Relaxed surfaces of TaMoB3 (Cmcm)

Miller indices refer to the conventional cell with roughly a = 3.3 Å, b = 19.2 Å, c = 3.1 Å. A slab's termination, or an adsorbate's site, needn't be the most stable one. Unless it was free, the lattice is the bulk crystal's, which may come from another functional.

A (010) slab (6 B, 2 Mo and 2 Ta atoms), relaxed in r2SCAN:
10
Lattice="3.0938 0 0 0 3.2345 0 0 0 22.6145" pbc="T T F"
Mo 2.32 0 7.53
B 0.773 1.617 7.996
B 2.32 1.617 9.023
Ta 0.773 0 9.948
B 2.32 1.617 10.857
B 0.773 1.617 11.757
Ta 2.32 0 12.666
B 0.773 1.617 13.591
B 2.32 1.617 14.618
Mo 0.773 0 15.085

A (010) slab with S added as an adsorbate (24 B, 8 Mo, 1 S and 8 Ta atoms), relaxed in r2SCAN with the first 24 atoms held:
41
Lattice="0 6.469 0 -6.1876 -3.2345 0 0 0 22.6145" pbc="T T F"
Mo -3.867 0 6.28
Mo -0.773 0 6.28
Mo -3.867 3.235 6.28
Mo -0.773 3.235 6.28
B -5.414 -1.617 6.746
B -5.414 1.617 6.746
B -2.32 1.617 6.746
B -2.32 4.852 6.746
B -3.867 -1.617 7.773
B -3.867 1.617 7.773
B -0.773 1.617 7.773
B -0.773 4.852 7.773
Ta -5.414 0 8.698
Ta -2.32 0 8.698
Ta -5.414 3.235 8.698
Ta -2.32 3.235 8.698
B -3.867 -1.617 9.607
B -3.867 1.617 9.607
B -0.773 1.617 9.607
B -0.773 4.852 9.607
B -5.414 -1.617 10.507
B -5.414 1.617 10.507
B -2.32 1.617 10.507
B -2.32 4.852 10.507
Ta -3.867 0 11.429
Ta -0.773 0.028 11.417
Ta -3.867 3.234 11.429
Ta -0.773 3.206 11.417
B -5.383 1.617 12.31
B -2.351 4.851 12.31
B -5.421 -1.618 12.374
B -2.313 1.617 12.374
B -0.773 4.851 13.12
B -3.92 -1.617 13.374
B -3.815 1.617 13.374
B -0.773 1.617 13.353
Mo -2.278 -0.073 13.879
Mo -5.456 0.073 13.879
Mo -5.456 3.162 13.879
Mo -2.278 3.307 13.879
S -0.773 4.851 15.383

A (010) slab with S added as an adsorbate (24 B, 8 Mo, 1 S and 8 Ta atoms), relaxed in r2SCAN with the first 24 atoms held:
41
Lattice="0 6.469 0 -6.1876 -3.2345 0 0 0 22.6145" pbc="T T F"
Mo -3.867 0 6.28
Mo -0.773 0 6.28
Mo -3.867 3.235 6.28
Mo -0.773 3.235 6.28
B -5.414 -1.617 6.746
B -5.414 1.617 6.746
B -2.32 1.617 6.746
B -2.32 4.852 6.746
B -3.867 -1.617 7.773
B -3.867 1.617 7.773
B -0.773 1.617 7.773
B -0.773 4.852 7.773
Ta -5.414 0 8.698
Ta -2.32 0 8.698
Ta -5.414 3.235 8.698
Ta -2.32 3.235 8.698
B -3.867 -1.617 9.607
B -3.867 1.617 9.607
B -0.773 1.617 9.607
B -0.773 4.852 9.607
B -5.414 -1.617 10.507
B -5.414 1.617 10.507
B -2.32 1.617 10.507
B -2.32 4.852 10.507
Ta -3.871 0 11.417
Ta -0.773 0 11.43
Ta -3.864 3.235 11.417
Ta -0.773 3.235 11.418
B -5.405 -1.622 12.344
B -5.405 1.622 12.344
B -2.33 1.612 12.344
B -2.33 4.857 12.344
B -3.867 -1.617 13.342
B -3.867 1.617 13.342
B -0.773 1.657 13.279
B -0.773 4.812 13.279
Mo -5.417 0 13.833
Mo -2.318 3.235 13.833
Mo -2.285 0 13.924
Mo -5.45 3.235 13.924
S -0.773 0 15.773

A (010) slab (24 B, 8 Mo and 8 Ta atoms), relaxed in HSE06+D4 with the first 24 atoms held:
40
Lattice="0 6.469 0 -6.1876 -3.2345 0 0 0 22.6145" pbc="T T F"
Mo -3.867 0 6.28
Mo -0.773 0 6.28
Mo -3.867 3.235 6.28
Mo -0.773 3.235 6.28
B -5.414 -1.617 6.746
B -5.414 1.617 6.746
B -2.32 1.617 6.746
B -2.32 4.852 6.746
B -3.867 -1.617 7.773
B -3.867 1.617 7.773
B -0.773 1.617 7.773
B -0.773 4.852 7.773
Ta -5.414 0 8.698
Ta -2.32 0 8.698
Ta -5.414 3.235 8.698
Ta -2.32 3.235 8.698
B -3.867 -1.617 9.607
B -3.867 1.617 9.607
B -0.773 1.617 9.607
B -0.773 4.852 9.607
B -5.414 -1.617 10.507
B -5.414 1.617 10.507
B -2.32 1.617 10.507
B -2.32 4.852 10.507
Ta -3.867 0 11.399
Ta -0.773 0 11.399
Ta -3.867 3.235 11.399
Ta -0.773 3.235 11.399
B -5.414 -1.617 12.315
B -5.414 1.617 12.315
B -2.32 1.617 12.315
B -2.32 4.852 12.315
B -3.867 -1.617 13.421
B -3.867 1.617 13.421
B -0.773 1.617 13.421
B -0.773 4.852 13.421
Mo -5.414 0 13.776
Mo -2.32 0 13.776
Mo -5.414 3.235 13.776
Mo -2.32 3.235 13.776

A (010) slab with S added as an adsorbate (24 B, 8 Mo, 1 S and 8 Ta atoms), relaxed in HSE06+D4 with the first 24 atoms held:
41
Lattice="0 6.469 0 -6.1876 -3.2345 0 0 0 22.6145" pbc="T T F"
Mo -3.867 0 6.28
Mo -0.773 0 6.28
Mo -3.867 3.235 6.28
Mo -0.773 3.235 6.28
B -5.414 -1.617 6.746
B -5.414 1.617 6.746
B -2.32 1.617 6.746
B -2.32 4.852 6.746
B -3.867 -1.617 7.773
B -3.867 1.617 7.773
B -0.773 1.617 7.773
B -0.773 4.852 7.773
Ta -5.414 0 8.698
Ta -2.32 0 8.698
Ta -5.414 3.235 8.698
Ta -2.32 3.235 8.698
B -3.867 -1.617 9.607
B -3.867 1.617 9.607
B -0.773 1.617 9.607
B -0.773 4.852 9.607
B -5.414 -1.617 10.507
B -5.414 1.617 10.507
B -2.32 1.617 10.507
B -2.32 4.852 10.507
Ta -3.867 0 11.422
Ta -0.773 0.029 11.405
Ta -3.867 3.234 11.422
Ta -0.773 3.205 11.405
B -5.381 1.617 12.288
B -2.353 4.851 12.288
B -5.422 -1.618 12.354
B -2.312 1.617 12.354
B -0.773 4.851 13.099
B -0.773 1.617 13.336
B -3.935 -1.617 13.351
B -3.8 1.617 13.351
Mo -2.257 -0.079 13.836
Mo -5.477 0.079 13.836
Mo -5.477 3.156 13.836
Mo -2.257 3.313 13.836
S -0.773 4.851 15.349
